Relaxed structures: Fm-3m BaTe(100) on I41/a SrWO4(001)

5 cells of BaTe(100) on 4 of SrWO4(001), with [031] along [100]; the film is strained by −2.6% and −2.6% in the plane and +0.7% along its normal. The learned potential PET-MAD placed the film on the substrate, for up to three pairs of terminations. DFT then relaxed up to 6 Å on each side of the interface, with the rest of the substrate held and the rest of the film rigid, and the same atoms of each slab alone.

The interface (30 Ba, 112 O, 28 Sr, 30 Te and 28 W atoms), relaxed in r2SCAN+rVV10:
228
Lattice="10.8124 0 0 0 10.8124 0 0 0 53.76" pbc="T T F"
O 4.549 1.18 6.916
O 9.956 1.18 6.916
O 0.85 4.234 6.915
O 6.257 4.234 6.915
O 4.549 6.586 6.916
O 9.956 6.586 6.916
O 0.85 9.64 6.915
O 6.257 9.64 6.915
W 5.401 0.002 7.915
W 10.808 0.002 7.915
Sr 2.697 2.704 7.866
Sr 8.104 2.704 7.866
W 5.401 5.408 7.915
W 10.808 5.408 7.915
Sr 2.697 8.11 7.866
Sr 8.104 8.11 7.866
O 1.288 0.875 8.834
O 6.694 0.875 8.834
O 4.111 4.533 8.832
O 9.517 4.533 8.832
O 1.288 6.281 8.834
O 6.694 6.281 8.834
O 4.111 9.939 8.832
O 9.517 9.939 8.832
O 4.134 1.89 9.821
O 9.54 1.89 9.821
O 1.267 3.517 9.822
O 6.673 3.517 9.822
O 4.134 7.296 9.821
O 9.54 7.296 9.821
O 1.267 8.923 9.822
O 6.673 8.923 9.822
Sr 2.701 0 10.795
Sr 8.107 0 10.795
W 5.404 2.703 10.784
W 10.81 2.703 10.784
Sr 2.701 5.406 10.795
Sr 8.107 5.406 10.795
W 5.404 8.109 10.784
W 10.81 8.109 10.784
O 0.777 1.449 11.782
O 6.183 1.449 11.782
O 4.627 3.958 11.783
O 10.033 3.958 11.783
O 0.777 6.856 11.782
O 6.183 6.856 11.782
O 4.627 9.364 11.783
O 10.033 9.364 11.783
O 3.48 1.431 12.782
O 8.886 1.431 12.782
O 1.926 3.975 12.782
O 7.332 3.975 12.782
O 3.48 6.837 12.782
O 8.886 6.837 12.782
O 1.926 9.382 12.782
O 7.332 9.382 12.782
Sr 0 0 13.771
Sr 5.406 0 13.771
W 2.703 2.703 13.771
W 8.109 2.703 13.771
Sr 0 5.406 13.771
Sr 5.406 5.406 13.771
W 2.703 8.109 13.771
W 8.109 8.109 13.771
O 1.431 1.926 14.759
O 6.837 1.926 14.759
O 3.975 3.48 14.759
O 9.382 3.48 14.759
O 1.431 7.332 14.759
O 6.837 7.332 14.759
O 3.975 8.886 14.759
O 9.382 8.886 14.759
O 3.975 0.777 15.743
O 9.382 0.777 15.743
O 1.431 4.629 15.743
O 6.837 4.629 15.743
O 3.975 6.183 15.743
O 9.382 6.183 15.743
O 1.431 10.035 15.743
O 6.837 10.035 15.743
W 2.703 0 16.731
W 8.109 0 16.731
Sr 0 2.703 16.731
Sr 5.406 2.703 16.731
W 2.703 5.406 16.731
W 8.109 5.406 16.731
Sr 0 8.109 16.731
Sr 5.406 8.109 16.731
O 1.926 1.272 17.72
O 7.332 1.272 17.72
O 3.48 4.134 17.72
O 8.886 4.134 17.72
O 1.926 6.678 17.72
O 7.332 6.678 17.72
O 3.48 9.54 17.72
O 8.886 9.54 17.72
O 4.629 1.272 18.704
O 10.035 1.272 18.704
O 0.777 4.134 18.704
O 6.183 4.134 18.704
O 4.629 6.678 18.704
O 10.035 6.678 18.704
O 0.777 9.54 18.704
O 6.183 9.54 18.704
W 0 0 19.692
W 5.406 0 19.692
Sr 2.703 2.703 19.692
Sr 8.109 2.703 19.692
W 0 5.406 19.692
W 5.406 5.406 19.692
Sr 2.703 8.109 19.692
Sr 8.109 8.109 19.692
O 1.272 0.777 20.68
O 6.678 0.777 20.68
O 4.134 4.629 20.68
O 9.54 4.629 20.68
O 1.272 6.183 20.68
O 6.678 6.183 20.68
O 4.134 10.035 20.68
O 9.54 10.035 20.68
O 4.219 1.892 21.631
O 6.595 3.513 21.633
O 9.594 1.913 21.705
O 1.22 3.492 21.706
O 4.139 7.338 21.665
O 9.529 7.374 21.715
O 1.285 8.845 21.714
O 6.674 8.88 21.665
Sr 8.1 5.477 22.634
Sr 2.714 10.74 22.634
W 0.001 2.702 22.733
W 5.407 2.702 22.683
Sr 2.673 5.417 22.653
W 0.001 8.109 22.713
W 5.407 8.109 22.66
Sr 8.142 10.801 22.653
O 6.344 1.476 23.628
O 4.473 3.931 23.627
O 6.189 6.839 23.641
O 4.628 9.381 23.642
O 0.884 1.448 23.677
O 9.933 3.958 23.677
O 0.737 6.809 23.69
O 10.08 9.41 23.69
O 3.728 1.386 24.321
O 7.093 4.022 24.328
O 9.023 1.453 24.622
O 1.796 3.953 24.628
O 3.521 6.796 24.572
O 7.297 9.423 24.575
O 8.911 6.902 24.803
O 1.907 9.316 24.808
W 2.837 2.621 25.306
W 7.985 2.783 25.306
Sr 5.373 5.413 25.608
Sr 5.445 10.805 25.608
Sr 0.097 0.054 25.654
Sr 10.721 5.353 25.654
W 2.737 7.972 25.675
W 8.084 8.245 25.674
O 1.914 1.613 26.427
O 6.773 2.085 26.358
O 4.051 3.317 26.356
O 8.913 3.786 26.429
O 1.624 6.95 26.633
O 6.722 7.562 26.576
O 4.101 8.651 26.575
O 9.2 9.262 26.633
Ba 3.19 1.764 29.011
Ba 7.637 3.626 29.009
Ba 5.413 8.102 29.032
Te 6.365 0.436 29.098
Te 0.007 2.694 29.099
Te 4.462 4.955 29.099
Te 8.779 6.817 29.159
Te 2.049 9.386 29.163
Ba 1.237 6.066 29.315
Ba 9.591 10.136 29.316
Te 3.248 1.659 32.605
Ba 0.009 2.693 32.636
Te 7.582 3.729 32.605
Te 5.415 8.1 32.624
Ba 6.453 0.52 32.656
Ba 4.377 4.867 32.656
Te 1.125 5.955 32.714
Ba 8.65 6.968 32.653
Ba 2.18 9.231 32.655
Te 9.705 10.244 32.715
Te 6.496 0.531 36.182
Ba 3.253 1.612 36.182
Te 0.009 2.693 36.182
Ba 7.578 3.775 36.182
Te 4.334 4.856 36.182
Ba 1.09 5.937 36.182
Te 8.659 7.018 36.182
Ba 5.415 8.099 36.182
Te 2.171 9.181 36.182
Ba 9.74 10.262 36.182
Ba 6.496 0.531 39.718
Te 3.253 1.612 39.718
Ba 0.009 2.693 39.718
Te 7.578 3.775 39.718
Ba 4.334 4.856 39.718
Te 1.09 5.937 39.718
Ba 8.659 7.018 39.718
Te 5.415 8.099 39.718
Ba 2.171 9.181 39.718
Te 9.74 10.262 39.718
Te 6.502 0.532 43.237
Te 0.014 2.695 43.237
Te 4.339 4.857 43.237
Te 8.664 7.02 43.237
Te 2.177 9.182 43.237
Ba 3.257 1.613 43.258
Ba 7.582 3.775 43.258
Ba 1.094 5.938 43.258
Ba 5.419 8.1 43.258
Ba 9.744 10.263 43.258
Ba 6.502 0.529 46.679
Ba 0.015 2.692 46.679
Ba 4.34 4.854 46.679
Ba 8.665 7.017 46.679
Ba 2.177 9.179 46.679
Te 3.26 1.611 46.767
Te 7.585 3.773 46.767
Te 1.098 5.936 46.767
Te 5.423 8.098 46.767
Te 9.748 10.261 46.767

The strained slab of Fm-3m BaTe(100) alone (30 Ba and 30 Te atoms), relaxed in r2SCAN+rVV10:
60
Lattice="10.8124 0 0 0 10.8124 0 0 0 30.72" pbc="T T F"
Te 6.508 0.526 6.544
Te 0.021 2.689 6.544
Te 4.346 4.851 6.544
Te 8.671 7.014 6.544
Te 2.183 9.176 6.544
Ba 3.263 1.607 6.633
Ba 7.588 3.77 6.633
Ba 1.1 5.932 6.633
Ba 5.425 8.095 6.633
Ba 9.75 10.257 6.633
Ba 6.503 0.527 10.052
Te 3.26 1.609 10.074
Ba 0.016 2.69 10.052
Te 7.585 3.771 10.074
Ba 4.34 4.852 10.052
Te 1.097 5.934 10.074
Ba 8.665 7.015 10.052
Te 5.422 8.096 10.074
Ba 2.178 9.177 10.052
Te 9.747 10.259 10.074
Te 6.501 0.528 13.591
Ba 3.257 1.609 13.591
Te 0.014 2.691 13.591
Ba 7.582 3.772 13.591
Te 4.339 4.853 13.591
Ba 1.095 5.934 13.591
Te 8.664 7.016 13.591
Ba 5.42 8.097 13.591
Te 2.176 9.178 13.591
Ba 9.745 10.259 13.591
Ba 6.501 0.528 17.127
Te 3.257 1.609 17.127
Ba 0.014 2.691 17.127
Te 7.582 3.772 17.127
Ba 4.339 4.853 17.127
Te 1.095 5.934 17.127
Ba 8.664 7.016 17.127
Te 5.42 8.097 17.127
Ba 2.176 9.178 17.127
Te 9.745 10.259 17.127
Te 6.506 0.529 20.646
Te 0.019 2.692 20.646
Te 4.344 4.854 20.646
Te 8.669 7.017 20.646
Te 2.181 9.179 20.646
Ba 3.261 1.61 20.667
Ba 7.586 3.773 20.667
Ba 1.099 5.935 20.667
Ba 5.424 8.098 20.667
Ba 9.749 10.26 20.667
Ba 6.507 0.526 24.088
Ba 0.019 2.689 24.088
Ba 4.344 4.851 24.088
Ba 8.669 7.014 24.088
Ba 2.182 9.176 24.088
Te 3.265 1.608 24.176
Te 7.59 3.771 24.176
Te 1.103 5.933 24.176
Te 5.428 8.096 24.176
Te 9.752 10.258 24.176
